Relaxed structures from a DFT study of Fe on Cu's site at the 1/2⟨110⟩ 60° dislocation in Cu (Fm-3m)

They can include metastable forms and reference structures, such as a clean host or a free molecule. Learned potentials proposed many of the starting structures, and made any amorphous part.

The defect in the dipole's cell (Cu629Fe, net moment 2.6 μB), relaxed in PBEsol with the first 423 atoms held:
630
Lattice="38.3183 0 -0.6299 1.134 24.7042 0.6525 0 0 7.559" pbc="T T T"
Cu 37.302 9.267 -0.253
Cu 19.851 2.97 -0.183
Cu 34.447 11.239 -0.177
Cu 31.819 0.883 -0.057
Cu 24.316 2.868 -0.147
Cu 28.772 2.868 -0.083
Cu 25.798 4.902 -0.086
Cu 21.376 4.965 -0.121
Cu 16.905 5.121 -0.135
Cu 22.924 6.986 -0.073
Cu 27.272 6.958 -0.053
Cu 31.613 7.018 -0.056
Cu 18.603 7.118 -0.092
Cu 35.933 7.139 -0.117
Cu 33.022 9.123 -0.106
Cu 36.321 1.027 0.007
Cu 33.232 2.956 -0.027
Cu 37.722 3.107 0.033
Cu 30.205 4.933 -0.049
Cu 34.618 5.036 -0.019
Cu 1.882 7.311 0.271
Cu 34.638 21.572 0.59
Cu 36.044 23.65 0.636
Cu 2.519 1.179 0.718
Cu 0.779 5.183 0.729
Cu 37.773 19.651 0.664
Cu 39.147 21.733 0.676
Cu 3.948 3.23 0.837
Cu 36.519 17.538 0.844
Cu 7.054 1.239 0.867
Cu 38.01 13.446 0.908
Cu 16.083 1.089 0.986
Cu 11.574 1.232 0.953
Cu 8.514 3.272 1.002
Cu 5.376 5.264 1.049
Cu 36.582 11.314 0.997
Cu 35.155 15.408 1.004
Cu 22.087 2.905 1.091
Cu 26.544 2.857 1.143
Cu 17.604 3.058 1.067
Cu 13.071 3.241 1.051
Cu 19.151 5.034 1.129
Cu 14.624 5.216 1.125
Cu 9.965 5.306 1.124
Cu 38.073 7.225 1.056
Cu 35.164 9.186 1.094
Cu 33.741 13.292 1.095
Cu 29.57 0.842 1.157
Cu 34.068 0.947 1.237
Cu 31.001 2.902 1.207
Cu 23.59 4.921 1.154
Cu 28.002 4.907 1.194
Cu 32.408 4.977 1.225
Cu 20.756 7.04 1.176
Cu 25.098 6.959 1.198
Cu 29.444 6.98 1.209
Cu 33.777 7.071 1.185
Cu 16.478 7.215 1.163
Cu 8.213 7.37 1.197
Cu 12.332 7.409 1.169
Cu 30.876 9.075 1.191
Cu 13.807 9.441 1.219
Cu 9.595 9.493 1.25
Cu 32.311 11.181 1.15
Cu 35.471 3.026 1.258
Cu 36.843 5.107 1.274
Cu 5.38 9.435 1.33
Cu 6.79 11.538 1.327
Cu 15.279 11.455 1.26
Cu 11.032 11.574 1.276
Cu 8.23 13.638 1.325
Cu 12.496 13.624 1.302
Cu 9.696 15.72 1.333
Cu 13.987 15.659 1.337
Cu 6.839 17.767 1.347
Cu 3.883 19.775 1.335
Cu 2.234 23.81 1.326
Cu 4.005 7.338 1.35
Cu 2.533 11.462 1.442
Cu 3.964 13.57 1.393
Cu 1.111 15.571 1.445
Cu 5.401 15.675 1.358
Cu 2.503 17.683 1.365
Cu 11.186 17.778 1.36
Cu 8.288 19.837 1.367
Cu 12.703 19.811 1.406
Cu 5.296 21.849 1.355
Cu 9.753 21.882 1.421
Cu 6.732 23.905 1.412
Cu 1.119 9.351 1.524
Cu 14.21 21.822 1.469
Cu 15.713 23.815 1.548
Cu 11.227 23.913 1.505
Cu 0.26 1.11 1.93
Cu 35.528 19.575 1.856
Cu 36.899 21.653 1.904
Cu 33.785 23.576 1.852
Cu 38.3 23.733 1.927
Cu 1.669 3.186 1.986
Cu 38.663 17.619 2.031
Cu 4.785 1.219 2.052
Cu 9.318 1.248 2.18
Cu 13.827 1.177 2.232
Cu 6.231 3.251 2.2
Cu 3.078 5.236 2.17
Cu 38.716 11.397 2.162
Cu 37.29 15.494 2.156
Cu 34.39 17.446 2.242
Cu 19.851 2.97 2.336
Cu 15.343 3.156 2.32
Cu 10.794 3.279 2.294
Cu 37.302 9.267 2.267
Cu 34.447 11.239 2.343
Cu 35.876 13.363 2.262
Cu 24.316 2.868 2.373
Cu 28.772 2.868 2.437
Cu 25.798 4.902 2.434
Cu 21.376 4.965 2.399
Cu 16.905 5.121 2.384
Cu 7.662 5.286 2.365
Cu 12.299 5.29 2.387
Cu 22.924 6.986 2.447
Cu 18.603 7.118 2.427
Cu 35.933 7.139 2.403
Cu 14.389 7.326 2.424
Cu 10.282 7.41 2.438
Cu 33.022 9.123 2.414
Cu 31.819 0.883 2.463
Cu 36.321 1.027 2.526
Cu 33.232 2.956 2.492
Cu 30.205 4.933 2.47
Cu 34.618 5.036 2.501
Cu 27.272 6.958 2.466
Cu 31.613 7.018 2.463
Cu 6.117 7.343 2.503
Cu 15.915 9.339 2.473
Cu 7.49 9.461 2.54
Cu 11.7 9.499 2.49
Cu 13.156 11.537 2.525
Cu 37.722 3.107 2.552
Cu 4.665 11.505 2.634
Cu 8.911 11.566 2.556
Cu 6.098 13.609 2.611
Cu 10.362 13.648 2.569
Cu 7.548 15.706 2.6
Cu 11.843 15.705 2.593
Cu 4.669 17.732 2.61
Cu 13.359 17.744 2.632
Cu 9.011 17.784 2.611
Cu 1.675 19.72 2.579
Cu 6.086 19.815 2.609
Cu 10.493 19.836 2.647
Cu 3.066 21.799 2.589
Cu 7.524 21.876 2.647
Cu 4.482 23.87 2.623
Cu 3.256 9.406 2.669
Cu 1.828 13.517 2.715
Cu 3.254 15.63 2.651
Cu 11.98 21.866 2.709
Cu 8.982 23.918 2.724
Cu 1.882 7.311 2.79
Cu 13.468 23.881 2.791
Cu 34.638 21.572 3.11
Cu 2.519 1.179 3.238
Cu 0.779 5.183 3.249
Cu 37.773 19.651 3.183
Cu 39.147 21.733 3.195
Cu 36.044 23.65 3.156
Cu 7.054 1.239 3.387
Cu 3.948 3.23 3.357
Cu 38.01 13.446 3.427
Cu 36.519 17.538 3.364
Cu 16.083 1.089 3.505
Cu 11.574 1.232 3.472
Cu 8.514 3.272 3.521
Cu 36.582 11.314 3.517
Cu 35.155 15.408 3.524
Cu 22.087 2.905 3.61
Cu 17.604 3.058 3.587
Cu 13.071 3.241 3.571
Cu 19.151 5.034 3.649
Cu 14.624 5.216 3.644
Cu 5.376 5.264 3.569
Cu 9.965 5.306 3.644
Cu 38.073 7.225 3.576
Cu 35.164 9.186 3.614
Cu 33.741 13.292 3.615
Cu 29.57 0.842 3.676
Cu 26.544 2.857 3.662
Cu 31.001 2.902 3.727
Cu 23.59 4.921 3.674
Cu 28.002 4.907 3.713
Cu 32.408 4.977 3.744
Cu 20.756 7.04 3.696
Cu 25.098 6.959 3.718
Cu 29.444 6.98 3.729
Cu 33.777 7.071 3.705
Cu 16.478 7.215 3.683
Cu 8.213 7.37 3.717
Cu 12.332 7.409 3.689
Cu 30.876 9.075 3.711
Cu 13.807 9.441 3.739
Cu 32.311 11.181 3.669
Cu 34.068 0.947 3.757
Cu 35.471 3.026 3.777
Cu 36.843 5.107 3.793
Cu 5.38 9.435 3.849
Cu 9.595 9.493 3.769
Cu 6.79 11.538 3.847
Cu 15.279 11.455 3.779
Cu 11.032 11.574 3.796
Cu 8.23 13.638 3.844
Cu 12.496 13.624 3.822
Cu 2.234 23.81 3.846
Cu 4.005 7.338 3.87
Cu 3.964 13.57 3.913
Cu 5.401 15.675 3.878
Cu 9.696 15.72 3.853
Cu 13.987 15.659 3.857
Cu 2.503 17.683 3.885
Cu 6.839 17.767 3.866
Cu 11.186 17.778 3.88
Cu 3.883 19.775 3.854
Cu 8.288 19.837 3.887
Cu 12.703 19.811 3.925
Cu 5.296 21.849 3.875
Cu 9.753 21.882 3.941
Cu 6.732 23.905 3.932
Cu 1.119 9.351 4.043
Cu 2.533 11.462 3.961
Cu 1.111 15.571 3.965
Cu 14.21 21.822 3.989
Cu 11.227 23.913 4.024
Cu 15.713 23.815 4.068
Cu 0.26 1.11 4.449
Cu 35.528 19.575 4.376
Cu 36.899 21.653 4.424
Cu 33.785 23.576 4.372
Cu 38.3 23.733 4.447
Cu 1.669 3.186 4.505
Cu 38.663 17.619 4.55
Cu 4.785 1.219 4.571
Cu 9.318 1.248 4.7
Cu 6.231 3.251 4.719
Cu 3.078 5.236 4.69
Cu 38.716 11.397 4.681
Cu 37.29 15.494 4.676
Cu 13.827 1.177 4.751
Cu 15.343 3.156 4.84
Cu 10.794 3.279 4.814
Cu 37.302 9.267 4.786
Cu 35.876 13.363 4.781
Cu 34.39 17.446 4.762
Cu 24.316 2.868 4.892
Cu 19.851 2.97 4.856
Cu 21.376 4.965 4.919
Cu 16.905 5.121 4.904
Cu 7.662 5.286 4.885
Cu 12.299 5.29 4.907
Cu 18.603 7.118 4.947
Cu 35.933 7.139 4.922
Cu 14.389 7.326 4.943
Cu 33.022 9.123 4.934
Cu 34.447 11.239 4.862
Cu 31.819 0.883 4.982
Cu 36.321 1.027 5.046
Cu 28.772 2.868 4.956
Cu 33.232 2.956 5.012
Cu 25.798 4.902 4.953
Cu 30.205 4.933 4.99
Cu 34.618 5.036 5.02
Cu 22.924 6.986 4.966
Cu 27.272 6.958 4.986
Cu 31.613 7.018 4.983
Cu 6.117 7.343 5.022
Cu 10.282 7.41 4.958
Cu 15.915 9.339 4.992
Cu 11.7 9.499 5.01
Cu 13.156 11.537 5.045
Cu 37.722 3.107 5.072
Cu 7.49 9.461 5.06
Cu 8.911 11.566 5.076
Cu 6.098 13.609 5.131
Cu 10.362 13.648 5.089
Cu 7.548 15.706 5.12
Cu 11.843 15.705 5.113
Cu 4.669 17.732 5.129
Cu 9.011 17.784 5.13
Cu 1.675 19.72 5.099
Cu 6.086 19.815 5.129
Cu 3.066 21.799 5.109
Cu 4.482 23.87 5.142
Cu 3.256 9.406 5.188
Cu 4.665 11.505 5.153
Cu 1.828 13.517 5.234
Cu 3.254 15.63 5.17
Cu 13.359 17.744 5.151
Cu 10.493 19.836 5.167
Cu 7.524 21.876 5.167
Cu 11.98 21.866 5.229
Cu 8.982 23.918 5.244
Cu 1.882 7.311 5.31
Cu 13.468 23.881 5.311
Cu 34.638 21.571 5.63
Cu 37.773 19.651 5.703
Cu 39.147 21.733 5.715
Cu 36.044 23.65 5.675
Cu 2.519 1.179 5.758
Cu 0.779 5.183 5.768
Cu 7.054 1.239 5.907
Cu 3.948 3.23 5.877
Cu 38.01 13.446 5.947
Cu 36.519 17.538 5.883
Cu 16.083 1.089 6.025
Cu 11.574 1.232 5.992
Cu 8.514 3.272 6.041
Cu 36.582 11.314 6.036
Cu 35.155 15.408 6.043
Cu 22.087 2.905 6.13
Cu 17.604 3.058 6.107
Cu 13.071 3.241 6.09
Cu 5.376 5.264 6.088
Cu 38.073 7.225 6.096
Cu 35.164 9.186 6.133
Cu 33.741 13.292 6.134
Cu 29.57 0.842 6.196
Cu 26.544 2.857 6.182
Cu 31.001 2.902 6.247
Cu 23.59 4.921 6.194
Cu 28.002 4.907 6.233
Cu 19.151 5.034 6.168
Cu 14.624 5.216 6.164
Cu 9.965 5.306 6.164
Cu 20.756 7.04 6.215
Cu 25.098 6.959 6.237
Cu 29.444 6.98 6.249
Cu 33.777 7.071 6.224
Cu 16.478 7.215 6.202
Cu 8.213 7.37 6.236
Cu 12.332 7.409 6.209
Cu 30.876 9.075 6.231
Cu 32.311 11.181 6.189
Cu 34.068 0.947 6.277
Cu 35.471 3.026 6.297
Cu 32.408 4.977 6.264
Cu 36.843 5.107 6.313
Cu 13.807 9.441 6.258
Cu 9.595 9.493 6.289
Cu 15.279 11.455 6.299
Cu 11.032 11.574 6.316
Cu 12.496 13.624 6.342
Cu 4.005 7.338 6.389
Cu 5.38 9.435 6.369
Cu 6.79 11.538 6.367
Cu 3.964 13.57 6.433
Cu 8.23 13.638 6.364
Cu 5.401 15.675 6.397
Cu 9.696 15.72 6.373
Cu 13.987 15.659 6.377
Cu 2.503 17.683 6.404
Cu 6.839 17.767 6.386
Cu 11.186 17.778 6.4
Cu 3.883 19.775 6.374
Cu 8.288 19.837 6.406
Cu 12.703 19.811 6.445
Cu 5.296 21.849 6.395
Cu 2.234 23.81 6.365
Cu 2.533 11.462 6.481
Cu 1.111 15.571 6.484
Cu 14.21 21.822 6.509
Cu 9.753 21.882 6.461
Cu 6.732 23.905 6.452
Cu 11.227 23.913 6.544
Cu 1.119 9.351 6.563
Cu 15.713 23.815 6.588
Cu 35.528 19.575 6.895
Cu 36.899 21.653 6.944
Cu 33.785 23.576 6.892
Cu 0.26 1.11 6.969
Cu 1.669 3.186 7.025
Cu 38.3 23.733 6.966
Cu 4.785 1.219 7.091
Cu 38.663 17.619 7.07
Cu 9.318 1.248 7.22
Cu 6.231 3.251 7.239
Cu 3.078 5.236 7.209
Cu 38.716 11.397 7.201
Cu 37.29 15.494 7.196
Cu 13.827 1.177 7.271
Cu 10.794 3.279 7.334
Cu 35.876 13.363 7.301
Cu 34.39 17.446 7.281
Cu 15.343 3.156 7.359
Cu 7.662 5.286 7.405
Cu 12.299 5.29 7.426
Cu 6.117 7.343 7.542
Cu 14.389 7.326 7.463
Cu 10.282 7.41 7.478
Cu 15.915 9.339 7.512
Cu 11.7 9.499 7.53
Cu 7.49 9.461 7.58
Cu 13.156 11.537 7.565
Cu 8.911 11.566 7.595
Cu 10.362 13.648 7.61
Cu 7.548 15.706 7.64
Cu 11.843 15.705 7.633
Cu 4.669 17.732 7.649
Cu 1.675 19.72 7.619
Cu 6.086 19.815 7.648
Cu 3.066 21.799 7.628
Cu 3.256 9.406 7.708
Cu 4.665 11.505 7.673
Cu 6.098 13.609 7.651
Cu 3.254 15.63 7.69
Cu 13.359 17.744 7.671
Cu 9.011 17.784 7.651
Cu 10.493 19.836 7.686
Cu 7.524 21.876 7.688
Cu 11.98 21.866 7.75
Cu 4.482 23.87 7.662
Cu 1.828 13.517 7.754
Cu 8.982 23.918 7.763
Cu 13.468 23.881 7.83
Cu 18.338 0.992 -0.263
Cu 22.831 0.85 -0.23
Cu 27.32 0.823 -0.157
Cu 30.176 11.139 -0.064
Cu 31.608 13.244 -0.091
Cu 24.433 9.029 -0.036
Cu 28.73 9.039 -0.047
Cu 20.152 9.137 -0.045
Cu 25.911 11.092 -0.016
Cu 21.646 11.161 -0.004
Cu 23.116 13.19 0.03
Cu 27.361 13.178 -0.006
Cu 28.779 15.285 0.006
Cu 30.153 17.4 0.035
Cu 24.567 15.237 0.063
Cu 25.987 17.33 0.119
Cu 21.869 17.389 0.131
Cu 24.014 19.447 0.171
Cu 28.646 19.458 0.198
Cu 25.513 21.461 0.268
Cu 22.475 23.547 0.327
Cu 33.238 19.515 0.434
Cu 30.076 21.493 0.377
Cu 26.987 23.492 0.386
Cu 31.521 23.528 0.524
Cu 20.587 0.908 1.009
Cu 25.074 0.824 1.059
Cu 26.582 9.021 1.221
Cu 22.289 9.068 1.22
Cu 18.027 9.231 1.212
Cu 28.044 11.107 1.226
Cu 29.482 13.208 1.22
Cu 30.892 15.31 1.211
Cu 32.267 17.404 1.166
Cu 23.778 11.108 1.253
Cu 19.519 11.248 1.256
Cu 25.24 13.161 1.279
Cu 20.993 13.264 1.296
Cu 16.753 13.47 1.3
Cu 26.674 15.249 1.301
Cu 22.462 15.283 1.336
Cu 18.244 15.485 1.344
Cu 23.928 17.328 1.38
Cu 28.06 17.376 1.355
Cu 19.788 17.499 1.397
Cu 15.523 17.684 1.382
Cu 26.349 19.436 1.433
Cu 21.689 19.504 1.43
Cu 17.148 19.687 1.429
Cu 30.934 19.482 1.53
Cu 23.234 21.49 1.51
Cu 18.698 21.659 1.49
Cu 27.793 21.471 1.564
Cu 24.729 23.503 1.609
Cu 20.219 23.629 1.573
Cu 32.361 21.517 1.749
Cu 29.251 23.504 1.705
Cu 22.832 0.849 2.29
Cu 18.338 0.993 2.257
Cu 27.32 0.823 2.363
Cu 31.609 13.243 2.428
Cu 33.02 15.344 2.382
Cu 24.433 9.029 2.483
Cu 28.73 9.039 2.472
Cu 20.152 9.137 2.474
Cu 25.913 11.087 2.504
Cu 30.176 11.138 2.456
Cu 21.646 11.162 2.515
Cu 17.398 11.351 2.517
Cu 23.117 13.193 2.549
Cu 27.361 13.178 2.514
Cu 28.779 15.285 2.526
Cu 18.873 13.364 2.559
Cu 14.628 13.562 2.56
Cu 24.569 15.24 2.582
Cu 20.355 15.376 2.602
Cu 16.122 15.583 2.602
Cu 25.979 17.336 2.634
Cu 30.161 17.4 2.554
Cu 21.874 17.39 2.651
Cu 17.667 17.601 2.65
Cu 24.022 19.444 2.688
Cu 28.646 19.459 2.718
Cu 19.402 19.597 2.691
Cu 14.918 19.761 2.68
Cu 16.448 21.751 2.742
Cu 25.512 21.46 2.787
Cu 20.963 21.562 2.757
Cu 22.472 23.553 2.846
Cu 17.964 23.726 2.821
Cu 30.077 21.493 2.896
Cu 26.986 23.493 2.906
Cu 33.239 19.515 2.954
Cu 31.522 23.528 3.044
Cu 20.588 0.908 3.531
Cu 25.074 0.823 3.579
Cu 26.582 9.02 3.742
Cu 22.288 9.068 3.739
Cu 18.028 9.231 3.731
Cu 28.044 11.107 3.746
Cu 29.482 13.209 3.74
Cu 30.892 15.311 3.73
Cu 32.268 17.404 3.689
Cu 23.778 11.108 3.772
Cu 19.52 11.247 3.776
Cu 25.24 13.164 3.795
Cu 20.994 13.265 3.815
Cu 16.753 13.47 3.82
Cu 26.674 15.251 3.82
Cu 22.462 15.283 3.855
Cu 18.244 15.485 3.864
Cu 23.927 17.328 3.91
Cu 28.06 17.375 3.866
Cu 19.788 17.498 3.91
Cu 15.523 17.684 3.904
Cu 21.689 19.504 3.949
Cu 17.148 19.687 3.948
Cu 26.349 19.437 3.954
Cu 30.934 19.482 4.049
Cu 23.233 21.494 4.022
Cu 18.699 21.659 4.01
Cu 27.794 21.471 4.084
Cu 24.729 23.502 4.129
Cu 20.219 23.629 4.092
Cu 29.252 23.505 4.225
Cu 32.361 21.517 4.268
Cu 22.832 0.849 4.809
Cu 18.338 0.992 4.777
Cu 27.32 0.823 4.883
Cu 31.608 13.244 4.948
Cu 33.018 15.344 4.902
Cu 24.434 9.029 5.002
Cu 28.73 9.04 4.992
Cu 20.152 9.137 4.994
Cu 25.911 11.092 5.023
Cu 30.176 11.139 4.976
Cu 21.645 11.162 5.035
Cu 17.398 11.351 5.037
Cu 27.361 13.179 5.034
Cu 28.779 15.286 5.046
Cu 23.116 13.19 5.069
Cu 18.873 13.364 5.078
Cu 14.628 13.561 5.08
Cu 24.567 15.24 5.104
Cu 20.354 15.375 5.122
Cu 16.121 15.583 5.122
Cu 25.986 17.333 5.148
Cu 30.152 17.4 5.075
Cu 21.869 17.389 5.171
Cu 17.674 17.601 5.17
Cu 24.013 19.45 5.203
Cu 28.645 19.459 5.238
Cu 19.401 19.597 5.211
Cu 14.919 19.761 5.2
Cu 25.513 21.461 5.306
Cu 20.962 21.562 5.277
Cu 16.449 21.75 5.262
Cu 17.964 23.725 5.341
Cu 30.076 21.493 5.416
Cu 22.475 23.548 5.366
Cu 26.987 23.492 5.426
Cu 33.238 19.514 5.474
Cu 31.521 23.528 5.563
Cu 20.588 0.906 6.05
Cu 25.074 0.823 6.099
Cu 32.265 17.403 6.207
Cu 26.582 9.022 6.261
Cu 22.289 9.068 6.259
Cu 18.027 9.229 6.251
Cu 23.778 11.107 6.292
Cu 28.044 11.106 6.266
Cu 19.518 11.245 6.295
Cu 25.24 13.164 6.316
Cu 29.481 13.209 6.259
Cu 20.992 13.262 6.335
Cu 16.753 13.47 6.339
Cu 26.673 15.251 6.34
Cu 30.892 15.311 6.25
Cu 22.464 15.284 6.375
Cu 18.243 15.486 6.384
Fe 23.937 17.338 6.424
Cu 28.054 17.377 6.39
Cu 19.79 17.5 6.433
Cu 15.526 17.684 6.422
Cu 26.333 19.429 6.473
Cu 21.698 19.502 6.469
Cu 17.148 19.687 6.468
Cu 23.236 21.489 6.546
Cu 18.7 21.659 6.53
Cu 30.934 19.482 6.569
Cu 27.789 21.467 6.604
Cu 24.729 23.503 6.649
Cu 20.219 23.63 6.612
Cu 29.251 23.503 6.744
Cu 32.361 21.517 6.788
Cu 33.019 15.344 7.422
Cu 17.399 11.351 7.556
Cu 18.873 13.365 7.598
Cu 14.628 13.561 7.6
Cu 20.354 15.375 7.641
Cu 16.121 15.583 7.641
Cu 17.674 17.601 7.69
Cu 19.401 19.597 7.731
Cu 14.919 19.761 7.72
Cu 20.962 21.562 7.795
Cu 16.449 21.75 7.782
Cu 17.964 23.725 7.86
